Relaxed point defects in Y2CI2 (R-3m)

Each is one defect in a periodic cell, named by the atoms that it adds and removes. Nearby atoms may have rearranged, and its site needn't be the most stable one. Unless it was free, the lattice is the bulk crystal's, which may come from another functional.

Y in place of one C atom (C9I20Y21, charge +5), relaxed in r2SCAN+rVV10:
50
Lattice="-9.6454 3.3413 0 -3.8582 -4.455 -10.4507 -5.7873 -5.5688 10.4507" pbc="T T T"
Y -11.418 -2.332 -8.96
I -5.733 -3.363 -6.901
I -13.485 -3.315 -6.907
I -11.571 0.002 -6.926
I -9.605 -3.375 -6.827
I -9.659 -7.569 -3.357
I -15.409 -4.457 -3.422
I -11.583 -4.437 -3.42
I -7.722 -4.434 -3.385
I -13.521 -1.115 -3.386
I -9.636 -1.095 -3.433
I -5.77 -1.113 -3.385
I -2.095 -1.222 -3.348
Y -13.459 -5.565 -1.257
Y -11.592 -2.253 -1.288
Y -7.709 -2.213 -1.26
Y -5.8 -5.557 -1.243
Y -17.201 -5.471 -1.237
Y -9.661 -5.448 -1.203
Y -3.959 -2.27 -1.183
Y -9.624 0.913 -1.198
Y -5.693 1.033 -1.124
C -7.753 -6.725 0.041
C -15.468 -6.695 0.08
C -11.586 -6.718 0.097
C -13.458 -3.34 0.072
C -9.658 -3.324 0.081
C -5.804 -3.302 0.09
C -11.543 0.033 0.101
C -7.72 0.024 0.099
C -3.81 -0.002 0.12
Y -15.414 -4.599 1.344
Y -7.843 -4.326 1.341
Y -13.412 -1.113 1.325
Y -11.625 -4.396 1.435
Y -13.434 -7.805 1.509
Y -9.624 -7.608 1.461
Y -5.814 -1.182 1.491
Y -2.051 -1.21 1.494
Y -9.666 -1.102 1.459
I -5.843 -5.571 3.097
I -13.514 -5.547 3.603
I -9.644 -5.52 3.604
I -3.885 -2.292 3.626
I -11.617 -2.207 3.601
I -7.744 -2.25 3.614
Y -5.716 -5.589 5.841
I -13.253 -3.473 7.14
I -9.621 -3.353 7.059
Y -7.864 -4.365 9.277

Y in place of one C atom (C9I20Y21, charge +7), loosely relaxed in r2SCAN+rVV10:
50
Lattice="-9.6454 3.3413 0 -3.8582 -4.455 -10.4507 -5.7873 -5.5688 10.4507" pbc="T T T"
Y -11.319 -2.397 -8.864
I -5.695 -3.379 -6.902
I -13.488 -3.299 -6.915
I -11.595 -0.017 -6.936
I -9.542 -3.421 -6.788
I -15.368 -4.423 -3.473
I -9.634 -1.152 -3.481
I -11.576 -4.455 -3.439
I -7.709 -4.452 -3.397
I -13.503 -1.088 -3.392
I -5.75 -1.104 -3.39
I -9.672 -7.585 -3.279
Y -13.446 -5.541 -1.268
Y -5.787 -5.539 -1.264
Y -17.086 -5.415 -1.317
Y -11.606 -2.285 -1.312
Y -7.693 -2.236 -1.293
Y -9.643 0.768 -1.267
Y -9.659 -5.442 -1.205
Y -3.929 -2.25 -1.206
Y -5.715 1.031 -1.112
C -7.775 -6.756 0.03
C -15.499 -6.713 0.075
C -11.585 -6.727 0.101
C -13.458 -3.346 0.053
C -9.672 -3.313 0.081
C -5.804 -3.294 0.081
C -7.73 0.029 0.111
C -3.78 0.004 0.129
C -11.542 0.064 0.113
Y -15.425 -4.638 1.347
Y -7.856 -4.276 1.342
Y -13.439 -1.134 1.318
Y -13.391 -7.814 1.532
Y -9.617 -7.48 1.545
Y -11.641 -4.371 1.455
Y -5.836 -1.214 1.494
Y -9.679 -1.099 1.473
Y -2.175 -1.282 1.597
I -5.913 -5.612 3.039
I -13.525 -5.55 3.61
I -9.665 -5.458 3.648
I -11.648 -2.194 3.621
I -7.763 -2.234 3.629
I -3.956 -2.34 3.69
Y -5.589 -5.511 5.761
I -9.667 -3.318 7.03
I -7.783 -6.728 7.091
I -13.279 -3.494 7.197
Y -7.972 -4.304 9.212

Y in place of one C atom (C9I20Y21, charge -1), relaxed in r2SCAN+rVV10:
50
Lattice="-9.6454 3.3413 0 -3.8582 -4.455 -10.4507 -5.7873 -5.5688 10.4507" pbc="T T T"
Y -11.48 -2.305 -9.143
I -5.748 -3.361 -7.028
I -13.509 -3.311 -7.035
I -11.596 -0.02 -7.037
I -9.653 -3.353 -6.931
I -15.339 -4.38 -3.536
I -9.643 -1.264 -3.527
I -11.568 -4.485 -3.423
I -7.679 -4.477 -3.443
I -13.476 -1.114 -3.43
I -5.801 -1.117 -3.412
Y -9.634 -5.559 -1.262
Y -5.751 -5.52 -1.253
Y -16.985 -5.296 -1.252
Y -7.685 -2.296 -1.262
Y -3.837 -2.222 -1.272
Y -9.663 0.64 -1.274
Y -13.504 -5.513 -1.224
Y -11.604 -2.291 -1.241
Y -5.828 1.158 -1.249
C -9.616 -3.351 0.034
C -5.778 -3.365 0.039
C -11.612 -0.107 0.049
C -15.395 -6.667 0.083
C -11.58 -6.584 0.068
C -7.648 -6.589 0.058
C -13.474 -3.342 0.069
C -7.717 -0.103 0.073
C -3.946 0.003 0.075
Y -9.658 -7.647 1.313
Y -2.05 -1.169 1.294
Y -13.494 -1.096 1.349
Y -5.783 -1.135 1.331
Y -13.562 -7.791 1.378
Y -15.376 -4.4 1.405
Y -11.569 -4.442 1.365
Y -7.692 -4.438 1.354
Y -9.626 -1.198 1.39
I -13.484 -5.576 3.549
I -9.625 -5.552 3.523
I -5.776 -5.554 3.548
I -11.577 -2.216 3.543
I -3.858 -2.224 3.519
I -7.695 -2.232 3.553
I -7.784 -6.724 6.886
I -13.459 -3.37 6.904
I -9.732 -3.282 6.942
I -5.783 -3.285 6.952
Y -5.798 -5.615 8.722
Y -8.094 -4.192 9.219

Y in place of one C atom (C9I20Y21, charge +6, atomic moments summing to 0.4 μB), relaxed in r2SCAN+rVV10:
50
Lattice="-9.6454 3.3413 0 -3.8582 -4.455 -10.4507 -5.7873 -5.5688 10.4507" pbc="T T T"
Y -11.351 -2.37 -8.92
I -5.71 -3.378 -6.914
I -13.484 -3.299 -6.923
I -11.593 -0.013 -6.942
I -9.574 -3.4 -6.809
I -9.633 -1.121 -3.453
I -15.392 -4.445 -3.445
I -11.581 -4.438 -3.429
I -7.714 -4.422 -3.393
I -2.035 -1.19 -3.356
I -13.523 -1.107 -3.389
I -5.762 -1.124 -3.39
I -9.664 -7.577 -3.32
Y -13.449 -5.554 -1.26
Y -17.144 -5.438 -1.272
Y -11.602 -2.265 -1.293
Y -7.706 -2.219 -1.268
Y -5.8 -5.551 -1.249
Y -9.658 -5.439 -1.207
Y -3.942 -2.265 -1.197
Y -9.63 0.837 -1.23
Y -5.698 1.028 -1.125
C -7.764 -6.737 0.039
C -15.484 -6.697 0.075
C -11.591 -6.726 0.098
C -13.457 -3.335 0.066
C -9.665 -3.324 0.086
C -5.804 -3.299 0.087
C -11.543 0.045 0.107
C -7.721 0.025 0.103
C -3.793 0.003 0.113
Y -7.844 -4.302 1.347
Y -13.434 -1.126 1.33
Y -15.417 -4.614 1.352
Y -11.634 -4.381 1.445
Y -13.414 -7.806 1.518
Y -9.621 -7.533 1.495
Y -2.124 -1.255 1.534
Y -5.827 -1.202 1.49
Y -9.677 -1.11 1.467
I -5.876 -5.591 3.081
I -13.523 -5.546 3.61
I -9.655 -5.495 3.626
I -11.635 -2.209 3.617
I -7.753 -2.243 3.628
I -3.92 -2.305 3.657
Y -5.655 -5.544 5.807
I -9.627 -3.339 7.04
I -13.278 -3.48 7.172
Y -7.912 -4.335 9.243

Y in place of one C atom (C9I20Y21, charge -2, atomic moments summing to 0.7 μB), relaxed in r2SCAN+rVV10:
50
Lattice="-9.6454 3.3413 0 -3.8582 -4.455 -10.4507 -5.7873 -5.5688 10.4507" pbc="T T T"
Y -11.517 -2.3 -9.153
I -9.656 -3.36 -6.964
I -5.756 -3.357 -7.031
I -13.501 -3.333 -7.022
I -11.584 -0.014 -7.022
I -15.302 -4.337 -3.61
I -9.637 -1.313 -3.604
I -11.54 -4.505 -3.453
I -7.68 -4.492 -3.465
I -13.447 -1.077 -3.452
I -5.795 -1.107 -3.442
Y -9.652 0.566 -1.361
Y -9.626 -5.583 -1.264
Y -13.497 -5.496 -1.254
Y -5.731 -5.509 -1.275
Y -16.921 -5.259 -1.326
Y -11.593 -2.3 -1.266
Y -7.676 -2.297 -1.282
Y -3.808 -2.19 -1.288
Y -5.889 1.166 -1.268
C -15.352 -6.662 0.029
C -11.594 -6.577 0.034
C -7.632 -6.57 0.041
C -9.627 -3.362 0.016
C -5.772 -3.354 0.02
C -13.481 -3.33 0.031
C -11.621 -0.125 0.019
C -7.704 -0.134 0.027
C -3.961 0.038 0.018
Y -13.569 -7.787 1.344
Y -9.651 -7.687 1.298
Y -11.559 -4.446 1.339
Y -7.675 -4.434 1.328
Y -9.636 -1.189 1.347
Y -2.025 -1.185 1.287
Y -13.495 -1.094 1.321
Y -5.78 -1.132 1.296
Y -15.381 -4.401 1.368
I -13.484 -5.571 3.521
I -9.626 -5.562 3.49
I -5.784 -5.561 3.523
I -11.587 -2.227 3.51
I -7.702 -2.232 3.524
I -3.856 -2.225 3.494
I -9.817 -3.262 6.851
I -7.709 -6.656 6.983
I -5.792 -3.376 7.047
I -13.562 -3.326 6.991
Y -8.186 -4.155 9.107
Y -15.437 -2.305 9.17
